Relaxed structures from a DFT study of an adlayer of MeCp on Al/Sc-terminated Al3Sc(111)

They can include metastable forms and reference structures, such as a clean host or a free molecule. Learned potentials proposed many of the starting structures, and made any amorphous part.

A slab (Al84C12H14Sc28), relaxed in rev-vdW-DF2 with the first 56 atoms held:
138
Lattice="15.3199 0 0 -7.66 13.2674 0 0 0 27.5" pbc="T T F"
Sc 0 0 6
Al 7.66 0 6
Al 2.736 0.948 6
Al 10.396 0.948 6
Sc 5.471 1.895 6
Al 13.131 1.895 6
Al 0.547 2.843 6
Al 8.207 2.843 6
Al 3.283 3.791 6
Sc 10.943 3.791 6
Al -1.641 4.738 6
Al 6.019 4.738 6
Sc 1.094 5.686 6
Al 8.754 5.686 6
Al -3.83 6.634 6
Al 3.83 6.634 6
Al -1.094 7.581 6
Sc 6.566 7.581 6
Al 1.641 8.529 6
Al 9.301 8.529 6
Sc -3.283 9.477 6
Al 4.377 9.477 6
Al -0.547 10.424 6
Al 7.113 10.424 6
Al -5.471 11.372 6
Sc 2.189 11.372 6
Al -2.736 12.32 6
Al 4.924 12.32 6
Al 6.019 0.316 8.364
Al 13.678 0.316 8.364
Al 1.094 1.264 8.364
Sc 8.754 1.264 8.364
Al 3.83 2.211 8.364
Al 11.49 2.211 8.364
Sc -1.094 3.159 8.364
Al 6.566 3.159 8.364
Al 1.641 4.107 8.364
Al 9.301 4.107 8.364
Sc 4.377 5.054 8.364
Al 12.037 5.054 8.364
Al -0.547 6.002 8.364
Al 7.113 6.002 8.364
Al 2.189 6.95 8.364
Sc 9.848 6.95 8.364
Al -2.736 7.897 8.364
Al 4.924 7.897 8.364
Sc 0 8.845 8.364
Al 7.66 8.845 8.364
Al -4.924 9.793 8.364
Al 2.736 9.793 8.364
Al -2.189 10.74 8.364
Sc 5.471 10.74 8.364
Al 0.547 11.688 8.364
Al 8.207 11.688 8.364
Sc -4.377 12.636 8.364
Al 3.283 12.636 8.364
Sc 12.037 0.635 10.725
Sc 2.197 2.537 10.724
Sc 7.665 4.42 10.72
Sc -2.19 6.319 10.732
Sc 3.282 8.216 10.726
Sc 8.762 10.112 10.722
Al 3.861 11.055 10.746
Sc -1.093 12.007 10.734
Al 4.358 0.604 10.769
Al -0.537 1.572 10.825
Al 7.151 1.572 10.776
Al 9.828 2.5 10.773
Al 4.918 3.506 10.761
Al 12.624 3.475 10.762
Al -0.023 4.409 10.755
Al 2.766 5.367 10.751
Al 10.391 5.402 10.754
Al 5.483 6.321 10.834
Al 0.532 7.3 10.769
Al 8.195 7.27 10.832
Al -4.398 8.179 10.776
Al 6.022 9.134 10.798
Al -1.605 9.157 10.774
Al 1.068 10.087 10.775
Al -3.826 11.088 10.76
Al 6.579 12.028 10.809
Al -6.024 12.963 10.837
Al 1.629 12.982 10.772
Sc 10.946 3.799 13.047
Sc 1.087 5.695 13.043
Al 7.039 10.424 13.02
Sc 5.483 1.888 13.055
Al 0.505 2.92 13.119
Al 5.964 4.672 13.15
Al 8.841 5.694 13.122
Al 3.768 6.554 13.119
Sc -3.261 9.477 13.06
Al 4.347 9.565 13.117
Al -5.367 11.368 13.141
Sc 2.177 11.38 13.053
Al 4.875 12.267 13.12
Al 2.818 0.929 13.157
Al 13.112 1.996 13.153
Al 9.372 8.51 13.184
Al 7.679 0.02 13.28
Al 10.389 0.961 13.295
Al 8.215 2.828 13.27
Al 3.294 3.798 13.26
Al -1.638 4.742 13.268
Al -3.832 6.643 13.274
Al -1.078 7.604 13.273
Al 1.625 8.536 13.278
Al -0.535 10.408 13.275
Al -2.73 12.324 13.28
Sc -0.001 0.016 13.547
Sc 6.548 7.563 13.561
C 5.2 7.735 15.678
H 4.122 7.888 15.698
H 8.086 10.962 15.748
C 7.858 12.025 15.708
C 6.564 12.618 15.719
C 14.392 0.758 15.817
C 5.869 6.48 15.776
C 6.187 8.755 15.751
H 5.987 9.821 15.81
H 5.612 12.093 15.77
C -6.505 13.073 15.81
C 0.465 1.047 15.901
H 13.591 1.485 15.948
H 2.077 2.497 15.934
H 5.382 5.511 15.87
C 7.263 6.717 15.923
C 7.456 8.128 15.874
H -5.431 12.941 15.93
H 0.446 3.208 16.047
H 8.066 4.704 15.969
H 8.409 8.629 16.041
H 9.3 5.988 16.06
C 1.065 2.347 16.341
C 8.279 5.709 16.364
H 1.146 2.358 17.442
H 8.27 5.639 17.465

A slab (Al84C12H14Sc28), relaxed in rev-vdW-DF2 with the first 56 atoms held:
138
Lattice="15.3199 0 0 -7.66 13.2674 0 0 0 27.5" pbc="T T F"
Sc 0 0 6
Al 7.66 0 6
Al 2.736 0.948 6
Al 10.396 0.948 6
Sc 5.471 1.895 6
Al 13.131 1.895 6
Al 0.547 2.843 6
Al 8.207 2.843 6
Al 3.283 3.791 6
Sc 10.943 3.791 6
Al -1.641 4.738 6
Al 6.019 4.738 6
Sc 1.094 5.686 6
Al 8.754 5.686 6
Al -3.83 6.634 6
Al 3.83 6.634 6
Al -1.094 7.581 6
Sc 6.566 7.581 6
Al 1.641 8.529 6
Al 9.301 8.529 6
Sc -3.283 9.477 6
Al 4.377 9.477 6
Al -0.547 10.424 6
Al 7.113 10.424 6
Al -5.471 11.372 6
Sc 2.189 11.372 6
Al -2.736 12.32 6
Al 4.924 12.32 6
Al 6.019 0.316 8.364
Al 13.678 0.316 8.364
Al 1.094 1.264 8.364
Sc 8.754 1.264 8.364
Al 3.83 2.211 8.364
Al 11.49 2.211 8.364
Sc -1.094 3.159 8.364
Al 6.566 3.159 8.364
Al 1.641 4.107 8.364
Al 9.301 4.107 8.364
Sc 4.377 5.054 8.364
Al 12.037 5.054 8.364
Al -0.547 6.002 8.364
Al 7.113 6.002 8.364
Al 2.189 6.95 8.364
Sc 9.848 6.95 8.364
Al -2.736 7.897 8.364
Al 4.924 7.897 8.364
Sc 0 8.845 8.364
Al 7.66 8.845 8.364
Al -4.924 9.793 8.364
Al 2.736 9.793 8.364
Al -2.189 10.74 8.364
Sc 5.471 10.74 8.364
Al 0.547 11.688 8.364
Al 8.207 11.688 8.364
Sc -4.377 12.636 8.364
Al 3.283 12.636 8.364
Sc 12.039 0.63 10.723
Sc 2.19 2.532 10.726
Sc 7.659 4.424 10.732
Sc -2.179 6.329 10.715
Sc 3.287 8.217 10.734
Sc 8.756 10.103 10.721
Sc -1.093 12.01 10.733
Al 4.355 0.603 10.766
Al -0.534 1.568 10.813
Al 7.137 1.571 10.751
Al 9.859 2.54 10.837
Al 4.912 3.509 10.774
Al 12.563 3.496 10.8
Al -0.025 4.401 10.758
Al 2.774 5.372 10.778
Al 10.403 5.365 10.831
Al 5.444 6.295 10.779
Al 0.547 7.301 10.767
Al 8.234 7.267 10.753
Al -4.398 8.188 10.763
Al -1.598 9.164 10.77
Al 6.005 9.193 10.763
Al 1.074 10.087 10.771
Al 3.862 11.042 10.76
Al -3.831 11.084 10.751
Al 6.578 12.01 10.837
Al -6.03 12.954 10.825
Al 1.624 12.978 10.758
Al 13.162 1.986 13.042
Sc -3.27 9.483 13.046
Al 10.335 0.883 13.14
Sc 5.468 1.893 13.05
Al 8.137 2.761 13.108
Al 0.524 2.929 13.125
Al -1.591 4.735 13.143
Sc 1.1 5.702 13.053
Al 8.726 5.805 13.117
Sc 6.552 7.585 13.056
Al -5.382 11.379 13.112
Sc 2.175 11.357 13.052
Al 4.868 12.244 13.139
Al 2.814 0.921 13.157
Al -3.854 6.714 13.151
Al 7.053 10.367 13.156
Al 7.667 0.008 13.278
Al 3.293 3.807 13.288
Al 6 4.744 13.284
Al 3.831 6.616 13.283
Al -1.078 7.608 13.257
Al 1.622 8.533 13.277
Al 9.301 8.537 13.272
Al 4.379 9.486 13.282
Al -0.541 10.408 13.272
Al -2.738 12.321 13.265
Sc 0.006 0.001 13.545
Sc 10.901 3.806 13.561
C 9.476 3.825 15.644
C 14.051 0.125 15.703
H 12.964 0.178 15.742
C -0.365 1.225 15.712
H -0.628 2.28 15.746
C 10.284 2.656 15.73
H 8.387 3.856 15.652
C 0.954 0.704 15.811
H 9.915 1.634 15.785
C 10.336 4.955 15.765
C 7.162 12.2 15.813
H 1.86 1.296 15.939
C 11.631 3.072 15.891
C 11.672 4.495 15.937
H 10.013 5.992 15.853
H 6.759 11.196 15.94
C -6.784 12.552 15.909
H -2.518 6.345 15.968
H -5.832 10.608 16.023
H -4.695 11.982 16.003
H 12.478 2.418 16.08
H -1.522 4.879 16.109
C -2.488 5.327 16.388
C -5.68 11.646 16.359
H -2.504 5.422 17.487
H -5.646 11.634 17.463

A slab (Al84C18H21Sc28), relaxed in rev-vdW-DF2 with the first 56 atoms held:
151
Lattice="15.3199 0 0 -7.66 13.2674 0 0 0 27.5" pbc="T T F"
Sc 0 0 6
Al 7.66 0 6
Al 2.736 0.948 6
Al 10.396 0.948 6
Sc 5.471 1.895 6
Al 13.131 1.895 6
Al 0.547 2.843 6
Al 8.207 2.843 6
Al 3.283 3.791 6
Sc 10.943 3.791 6
Al -1.641 4.738 6
Al 6.019 4.738 6
Sc 1.094 5.686 6
Al 8.754 5.686 6
Al -3.83 6.634 6
Al 3.83 6.634 6
Al -1.094 7.581 6
Sc 6.566 7.581 6
Al 1.641 8.529 6
Al 9.301 8.529 6
Sc -3.283 9.477 6
Al 4.377 9.477 6
Al -0.547 10.424 6
Al 7.113 10.424 6
Al -5.471 11.372 6
Sc 2.189 11.372 6
Al -2.736 12.32 6
Al 4.924 12.32 6
Al 6.019 0.316 8.364
Al 13.678 0.316 8.364
Al 1.094 1.264 8.364
Sc 8.754 1.264 8.364
Al 3.83 2.211 8.364
Al 11.49 2.211 8.364
Sc -1.094 3.159 8.364
Al 6.566 3.159 8.364
Al 1.641 4.107 8.364
Al 9.301 4.107 8.364
Sc 4.377 5.054 8.364
Al 12.037 5.054 8.364
Al -0.547 6.002 8.364
Al 7.113 6.002 8.364
Al 2.189 6.95 8.364
Sc 9.848 6.95 8.364
Al -2.736 7.897 8.364
Al 4.924 7.897 8.364
Sc 0 8.845 8.364
Al 7.66 8.845 8.364
Al -4.924 9.793 8.364
Al 2.736 9.793 8.364
Al -2.189 10.74 8.364
Sc 5.471 10.74 8.364
Al 0.547 11.688 8.364
Al 8.207 11.688 8.364
Sc -4.377 12.636 8.364
Al 3.283 12.636 8.364
Sc 12.035 0.637 10.729
Sc 2.2 2.538 10.723
Al -0.02 4.398 10.748
Sc 7.667 4.419 10.718
Al 2.769 5.368 10.744
Sc -2.19 6.309 10.719
Sc 3.28 8.219 10.734
Sc 8.758 10.11 10.708
Al 3.866 11.057 10.746
Sc -1.091 12.008 10.73
Al 4.35 0.608 10.758
Al -0.54 1.575 10.828
Al 7.152 1.575 10.775
Al 9.827 2.502 10.774
Al 4.92 3.511 10.758
Al 12.62 3.471 10.758
Al 10.382 5.416 10.759
Al 5.482 6.324 10.833
Al 0.535 7.3 10.751
Al 8.19 7.264 10.816
Al -4.365 8.216 10.835
Al 6.022 9.14 10.809
Al -1.651 9.163 10.828
Al 1.072 10.084 10.762
Al -3.814 11.041 10.815
Al 6.577 12.029 10.816
Al -6.035 12.973 10.81
Al 1.63 12.988 10.772
Sc 5.478 1.9 13.048
Sc 10.935 3.798 13.047
Sc 1.093 5.687 13.03
Al 7.054 10.436 13.046
Al -5.437 11.442 13.045
Sc 2.188 11.385 13.047
Al 0.509 2.923 13.125
Al 8.814 5.69 13.134
Al 3.766 6.549 13.116
Al -1.013 7.583 13.124
Al 9.305 8.464 13.091
Al 4.352 9.574 13.122
Al -0.449 10.395 13.147
Al 4.877 12.271 13.126
Al -2.759 12.406 13.125
Al 2.796 0.939 13.17
Al 13.104 2.007 13.15
Al 5.967 4.675 13.155
Al 11.447 6.598 13.168
Al 7.671 0.015 13.301
Al 10.384 0.963 13.308
Al 8.209 2.828 13.281
Al 3.291 3.8 13.261
Al -1.642 4.741 13.259
Al 1.641 8.532 13.284
Sc 15.294 0.039 13.6
Sc 6.528 7.565 13.597
Sc -3.255 9.499 13.59
C 5.126 7.717 15.687
H 4.045 7.855 15.685
C -3.135 10.834 15.731
C 14.372 0.925 15.824
C 5.812 6.473 15.798
C 6.095 8.753 15.779
H 5.873 9.816 15.827
C -2.056 9.912 15.818
C -4.346 10.089 15.771
H -5.35 10.503 15.821
H -3.048 11.919 15.765
C 7.652 12.096 15.796
H 5.423 12.364 15.791
C 6.418 12.803 15.753
C 0.464 1.087 15.941
H 13.64 1.726 15.923
H 5.34 5.495 15.875
C 7.37 8.146 15.927
C -2.589 8.596 15.939
C -4.006 8.714 15.888
H -1.003 10.172 15.923
H 7.768 11.018 15.854
C -6.623 13.054 15.9
H 2.203 2.382 15.972
H 0.645 3.244 16.037
H 7.985 4.717 16.044
H -2.285 6.449 15.975
C 7.199 6.732 15.968
H -0.783 7.404 16.044
H 10.616 7.891 16.027
H -5.565 12.838 16.042
H 9.236 5.979 16.052
H 8.31 8.665 16.105
C 1.174 2.336 16.364
C 8.223 5.729 16.405
C -1.835 7.375 16.368
H 1.239 2.367 17.466
H 8.257 5.689 17.507
H -1.84 7.305 17.47

A slab (Al84C18H21Sc28), relaxed in rev-vdW-DF2 with the first 56 atoms held:
151
Lattice="15.3199 0 0 -7.66 13.2674 0 0 0 27.5" pbc="T T F"
Sc 0 0 6
Al 7.66 0 6
Al 2.736 0.948 6
Al 10.396 0.948 6
Sc 5.471 1.895 6
Al 13.131 1.895 6
Al 0.547 2.843 6
Al 8.207 2.843 6
Al 3.283 3.791 6
Sc 10.943 3.791 6
Al -1.641 4.738 6
Al 6.019 4.738 6
Sc 1.094 5.686 6
Al 8.754 5.686 6
Al -3.83 6.634 6
Al 3.83 6.634 6
Al -1.094 7.581 6
Sc 6.566 7.581 6
Al 1.641 8.529 6
Al 9.301 8.529 6
Sc -3.283 9.477 6
Al 4.377 9.477 6
Al -0.547 10.424 6
Al 7.113 10.424 6
Al -5.471 11.372 6
Sc 2.189 11.372 6
Al -2.736 12.32 6
Al 4.924 12.32 6
Al 6.019 0.316 8.364
Al 13.678 0.316 8.364
Al 1.094 1.264 8.364
Sc 8.754 1.264 8.364
Al 3.83 2.211 8.364
Al 11.49 2.211 8.364
Sc -1.094 3.159 8.364
Al 6.566 3.159 8.364
Al 1.641 4.107 8.364
Al 9.301 4.107 8.364
Sc 4.377 5.054 8.364
Al 12.037 5.054 8.364
Al -0.547 6.002 8.364
Al 7.113 6.002 8.364
Al 2.189 6.95 8.364
Sc 9.848 6.95 8.364
Al -2.736 7.897 8.364
Al 4.924 7.897 8.364
Sc 0 8.845 8.364
Al 7.66 8.845 8.364
Al -4.924 9.793 8.364
Al 2.736 9.793 8.364
Al -2.189 10.74 8.364
Sc 5.471 10.74 8.364
Al 0.547 11.688 8.364
Al 8.207 11.688 8.364
Sc -4.377 12.636 8.364
Al 3.283 12.636 8.364
Sc 12.035 0.632 10.732
Sc 2.199 2.536 10.72
Al -0.021 4.395 10.75
Sc 7.662 4.424 10.731
Al 2.776 5.368 10.75
Sc -2.189 6.307 10.72
Al 0.532 7.298 10.746
Sc 3.272 8.22 10.723
Sc 8.755 10.111 10.705
Sc -1.093 12.011 10.733
Al 4.347 0.607 10.758
Al -0.54 1.572 10.826
Al 7.152 1.578 10.78
Al 9.823 2.502 10.779
Al 4.916 3.506 10.753
Al 12.619 3.47 10.755
Al 10.388 5.41 10.753
Al 5.477 6.329 10.827
Al 8.188 7.265 10.816
Al -4.354 8.222 10.816
Al 6.014 9.136 10.81
Al -1.65 9.164 10.828
Al 1.071 10.085 10.759
Al -3.815 11.042 10.815
Al 3.873 11.046 10.758
Al 6.575 12.025 10.82
Al -6.036 12.972 10.811
Al 1.629 12.988 10.776
Sc 5.472 1.898 13.048
Sc 10.941 3.796 13.048
Sc 1.094 5.688 13.024
Al 9.336 8.478 13.048
Al 7.045 10.418 13.048
Al -5.442 11.438 13.047
Sc 2.189 11.377 13.048
Al 13.107 2.006 13.146
Al 0.513 2.918 13.127
Al 5.937 4.668 13.142
Al 8.844 5.678 13.121
Al 3.783 6.569 13.125
Al -1.013 7.58 13.125
Al -0.448 10.396 13.146
Al 4.869 12.255 13.121
Al -2.767 12.406 13.123
Al 2.786 0.937 13.176
Al 11.45 6.601 13.175
Al 4.363 9.535 13.182
Al 7.672 0.016 13.305
Al 10.382 0.96 13.307
Al 8.206 2.836 13.307
Al 3.283 3.8 13.261
Al -1.637 4.74 13.261
Al 1.635 8.531 13.264
Sc 15.278 0.025 13.592
Sc 6.557 7.537 13.592
Sc -3.246 9.503 13.594
C 7.631 6.713 15.724
C -3.111 10.844 15.73
H 5.371 12.314 15.749
C 6.364 12.761 15.72
C 14.31 0.884 15.806
H 8.519 6.083 15.753
C 6.287 6.254 15.799
C 7.607 8.134 15.79
C -2.032 9.921 15.813
C -4.322 10.099 15.781
H -5.324 10.517 15.837
H 7.718 10.981 15.837
H -3.023 11.929 15.76
C 7.6 12.06 15.779
C 0.398 1.052 15.943
H 13.572 1.68 15.903
H 5.974 5.214 15.891
C 5.427 7.382 15.939
C 6.251 8.54 15.911
C -2.566 8.606 15.944
C -3.983 8.725 15.902
H 8.477 8.782 15.855
H -0.979 10.182 15.913
C -6.681 13.022 15.905
H 2.127 2.361 15.988
H 0.562 3.208 16.049
H 3.484 6.43 16.04
H -2.261 6.46 15.988
H -0.759 7.416 16.04
H 10.642 7.9 16.048
H 3.422 8.209 15.987
H 5.895 9.557 16.067
H -5.624 12.812 16.058
C 1.098 2.304 16.375
C 3.992 7.348 16.37
C -1.808 7.387 16.372
H 1.156 2.332 17.477
H -1.805 7.324 17.475
H 3.939 7.38 17.473

A slab (Al84C18H21Sc28), relaxed in rev-vdW-DF2 with the first 56 atoms held:
151
Lattice="15.3199 0 0 -7.66 13.2674 0 0 0 27.5" pbc="T T F"
Sc 0 0 6
Al 7.66 0 6
Al 2.736 0.948 6
Al 10.396 0.948 6
Sc 5.471 1.895 6
Al 13.131 1.895 6
Al 0.547 2.843 6
Al 8.207 2.843 6
Al 3.283 3.791 6
Sc 10.943 3.791 6
Al -1.641 4.738 6
Al 6.019 4.738 6
Sc 1.094 5.686 6
Al 8.754 5.686 6
Al -3.83 6.634 6
Al 3.83 6.634 6
Al -1.094 7.581 6
Sc 6.566 7.581 6
Al 1.641 8.529 6
Al 9.301 8.529 6
Sc -3.283 9.477 6
Al 4.377 9.477 6
Al -0.547 10.424 6
Al 7.113 10.424 6
Al -5.471 11.372 6
Sc 2.189 11.372 6
Al -2.736 12.32 6
Al 4.924 12.32 6
Al 6.019 0.316 8.364
Al 13.678 0.316 8.364
Al 1.094 1.264 8.364
Sc 8.754 1.264 8.364
Al 3.83 2.211 8.364
Al 11.49 2.211 8.364
Sc -1.094 3.159 8.364
Al 6.566 3.159 8.364
Al 1.641 4.107 8.364
Al 9.301 4.107 8.364
Sc 4.377 5.054 8.364
Al 12.037 5.054 8.364
Al -0.547 6.002 8.364
Al 7.113 6.002 8.364
Al 2.189 6.95 8.364
Sc 9.848 6.95 8.364
Al -2.736 7.897 8.364
Al 4.924 7.897 8.364
Sc 0 8.845 8.364
Al 7.66 8.845 8.364
Al -4.924 9.793 8.364
Al 2.736 9.793 8.364
Al -2.189 10.74 8.364
Sc 5.471 10.74 8.364
Al 0.547 11.688 8.364
Al 8.207 11.688 8.364
Sc -4.377 12.636 8.364
Al 3.283 12.636 8.364
Sc 12.04 0.623 10.724
Al -0.557 1.612 10.745
Sc 2.181 2.534 10.72
Sc 7.661 4.422 10.704
Sc -2.19 6.326 10.734
Sc 3.283 8.215 10.736
Sc 8.766 10.12 10.72
Al 3.857 11.058 10.74
Sc -1.092 12.007 10.729
Al 1.634 12.996 10.749
Al 4.386 0.647 10.827
Al 7.097 1.582 10.817
Al 9.88 2.541 10.806
Al 4.923 3.461 10.821
Al 12.578 3.48 10.828
Al -0.019 4.403 10.754
Al 2.778 5.36 10.753
Al 10.399 5.366 10.835
Al 5.485 6.343 10.81
Al 0.535 7.305 10.777
Al 8.192 7.28 10.818
Al -4.406 8.192 10.756
Al -1.602 9.161 10.779
Al 6.03 9.158 10.83
Al 1.069 10.085 10.774
Al -3.838 11.094 10.758
Al 6.55 11.982 10.75
Al -5.973 12.952 10.758
Sc 0.008 0.011 13.03
Al 8.274 2.802 13.039
Sc 1.099 5.695 13.048
Sc -3.282 9.485 13.047
Sc 2.185 11.384 13.037
Al 2.704 0.893 13.136
Al 13.222 1.894 13.118
Al -1.53 4.712 13.132
Al 5.966 4.773 13.058
Al 8.751 5.757 13.102
Al 3.775 6.56 13.112
Al -3.865 6.724 13.125
Al 4.341 9.601 13.108
Al 7.094 10.526 13.139
Al 0.09 13.263 13.117
Al 10.358 0.918 13.172
Al 3.268 3.847 13.172
Al 9.349 8.515 13.157
Al -2.811 12.265 13.156
Al 0.548 2.85 13.265
Al -1.084 7.602 13.304
Al 1.625 8.55 13.297
Al -0.549 10.423 13.305
Al -5.473 11.384 13.283
Al 4.933 12.319 13.257
Sc 5.487 1.884 13.577
Sc 11.002 3.815 13.596
Sc 6.501 7.645 13.598
C 5.195 8.439 15.627
H 4.263 9.006 15.625
H 7.534 0.558 15.739
C 6.633 1.168 15.712
C 6.581 2.591 15.726
C 11.323 5.123 15.729
C 5.298 7.025 15.732
C 5.301 0.686 15.83
H 7.434 3.264 15.752
C 12.317 4.108 15.784
C 10.052 4.489 15.816
H 11.514 6.195 15.76
H 4.46 6.331 15.774
C 6.504 8.98 15.787
C 4.42 1.8 15.947
C 11.673 2.845 15.93
C 5.219 2.973 15.864
C 10.271 3.09 15.924
H -1.929 4.274 15.864
H 9.093 4.994 15.889
C 6.666 6.702 15.943
H 6.748 10.039 15.871
H -2.649 12.91 15.949
H 11.801 0.68 15.967
H 13.375 1.51 16.018
H 2.401 2.589 15.996
H 4.851 3.989 15.998
C 7.414 7.913 16.009
H 2.498 0.813 16.082
H 9.511 2.33 16.09
H 9.484 7.273 16.118
H 7.051 5.706 16.151
H 9.253 9.032 16.175
C 12.328 1.567 16.352
C 2.99 1.747 16.392
C 8.824 8.069 16.488
H 12.328 1.5 17.454
H 2.944 1.798 17.493
H 8.848 8.035 17.591

A slab (Al84C18H21Sc28), relaxed in rev-vdW-DF2 with the first 56 atoms held:
151
Lattice="15.3199 0 0 -7.66 13.2674 0 0 0 27.5" pbc="T T F"
Sc 0 0 6
Al 7.66 0 6
Al 2.736 0.948 6
Al 10.396 0.948 6
Sc 5.471 1.895 6
Al 13.131 1.895 6
Al 0.547 2.843 6
Al 8.207 2.843 6
Al 3.283 3.791 6
Sc 10.943 3.791 6
Al -1.641 4.738 6
Al 6.019 4.738 6
Sc 1.094 5.686 6
Al 8.754 5.686 6
Al -3.83 6.634 6
Al 3.83 6.634 6
Al -1.094 7.581 6
Sc 6.566 7.581 6
Al 1.641 8.529 6
Al 9.301 8.529 6
Sc -3.283 9.477 6
Al 4.377 9.477 6
Al -0.547 10.424 6
Al 7.113 10.424 6
Al -5.471 11.372 6
Sc 2.189 11.372 6
Al -2.736 12.32 6
Al 4.924 12.32 6
Al 6.019 0.316 8.364
Al 13.678 0.316 8.364
Al 1.094 1.264 8.364
Sc 8.754 1.264 8.364
Al 3.83 2.211 8.364
Al 11.49 2.211 8.364
Sc -1.094 3.159 8.364
Al 6.566 3.159 8.364
Al 1.641 4.107 8.364
Al 9.301 4.107 8.364
Sc 4.377 5.054 8.364
Al 12.037 5.054 8.364
Al -0.547 6.002 8.364
Al 7.113 6.002 8.364
Al 2.189 6.95 8.364
Sc 9.848 6.95 8.364
Al -2.736 7.897 8.364
Al 4.924 7.897 8.364
Sc 0 8.845 8.364
Al 7.66 8.845 8.364
Al -4.924 9.793 8.364
Al 2.736 9.793 8.364
Al -2.189 10.74 8.364
Sc 5.471 10.74 8.364
Al 0.547 11.688 8.364
Al 8.207 11.688 8.364
Sc -4.377 12.636 8.364
Al 3.283 12.636 8.364
Sc 12.037 0.624 10.722
Al -0.556 1.613 10.748
Sc 2.187 2.532 10.73
Sc 7.664 4.42 10.707
Al 2.769 5.369 10.741
Sc -2.19 6.323 10.73
Sc 3.284 8.217 10.734
Sc 8.766 10.119 10.722
Al 3.856 11.059 10.74
Sc -1.089 12 10.717
Al 6.55 11.985 10.748
Al 4.39 0.64 10.832
Al 7.097 1.579 10.817
Al 9.865 2.534 10.828
Al 4.928 3.462 10.82
Al 12.574 3.479 10.828
Al -0.02 4.4 10.757
Al 10.4 5.363 10.836
Al 5.487 6.343 10.808
Al 0.535 7.304 10.773
Al 8.192 7.28 10.817
Al -4.405 8.19 10.757
Al -1.604 9.157 10.776
Al 6.029 9.159 10.83
Al 1.071 10.083 10.769
Al -3.835 11.095 10.763
Al -5.981 12.95 10.751
Al 1.626 13.001 10.754
Sc 0.004 0.009 13.034
Sc 1.095 5.7 13.046
Sc -3.279 9.484 13.049
Sc 2.177 11.384 13.034
Al 7.716 0.005 13.132
Al 2.682 0.867 13.122
Al 13.222 1.896 13.114
Al 8.234 2.784 13.085
Al 3.252 3.879 13.116
Al -1.536 4.711 13.135
Al 5.973 4.779 13.058
Al 8.754 5.759 13.103
Al 3.779 6.567 13.114
Al -3.86 6.718 13.129
Al 4.336 9.603 13.108
Al 7.091 10.528 13.135
Al 10.351 0.909 13.162
Al 9.353 8.514 13.154
Al -2.787 12.266 13.167
Al 0.551 2.849 13.284
Al -1.087 7.598 13.302
Al 1.626 8.55 13.3
Al -0.549 10.411 13.279
Al -5.47 11.378 13.287
Al 4.926 12.319 13.253
Sc 5.449 1.9 13.585
Sc 10.99 3.801 13.592
Sc 6.506 7.654 13.597
C 5.235 8.503 15.628
H 4.324 9.101 15.632
C 4.108 2.194 15.694
H 3.038 2.397 15.704
C 5.144 3.167 15.748
C 11.27 5.078 15.746
C 5.292 7.087 15.739
C 4.716 0.911 15.819
C 12.281 4.079 15.798
H 5 4.243 15.782
C 10.009 4.422 15.809
H 11.445 6.152 15.785
H 4.43 6.425 15.792
C 6.563 9.002 15.779
H 11.82 0.64 15.938
C 6.38 2.482 15.887
C 11.657 2.804 15.92
C 10.252 3.025 15.901
H -1.968 4.262 15.886
H 9.038 4.905 15.876
C 6.651 6.72 15.944
H 6.841 10.052 15.862
H -3.475 13.233 15.916
C 6.12 1.082 15.96
H 13.38 1.495 16.015
H 9.503 2.249 16.045
H 7.351 2.95 16.039
C 7.438 7.906 16.003
H -0.865 12.294 16.038
H 8.111 0.222 16.051
H 9.479 7.189 16.127
H 7.007 5.713 16.152
H 9.319 8.957 16.153
C 12.329 1.532 16.337
C 7.086 0.025 16.4
C 8.852 8.016 16.482
H 12.317 1.455 17.439
H -0.547 13.251 17.503
H 8.872 8.001 17.585
